Relaxed surfaces of Ag8BrCl (P4/nmm)

Miller indices refer to the conventional cell with roughly a = 4.1 Å, c = 23.9 Å. A slab's termination, or an adsorbate's site, needn't be the most stable one. Unless it was free, the lattice is the bulk crystal's, which may come from another functional.

A (001) slab (16 Ag, 2 Br and 2 Cl atoms), relaxed in r2SCAN+rVV10 with the first 11 atoms held:
20
Lattice="4.1216 0 0 0 4.1216 0 0 0 35.5284" pbc="T T F"
Br 2.061 0 12.553
Ag 0 0 14.429
Ag 2.061 2.061 14.429
Ag 2.061 0 16.43
Ag 0 2.061 16.439
Ag 0 0 18.443
Ag 2.061 2.061 18.443
Ag 2.061 0 20.437
Ag 0 2.061 20.445
Ag 0 0 22.439
Ag 2.061 2.061 22.439
Cl 2.061 0 7.123
Ag 0 0 8.779
Ag 2.061 2.061 8.779
Cl 0 2.061 10.414
Ag 2.061 0 24.441
Ag 0 2.061 24.45
Ag 0 0 26.45
Ag 2.061 2.061 26.45
Br 0 2.061 28.345
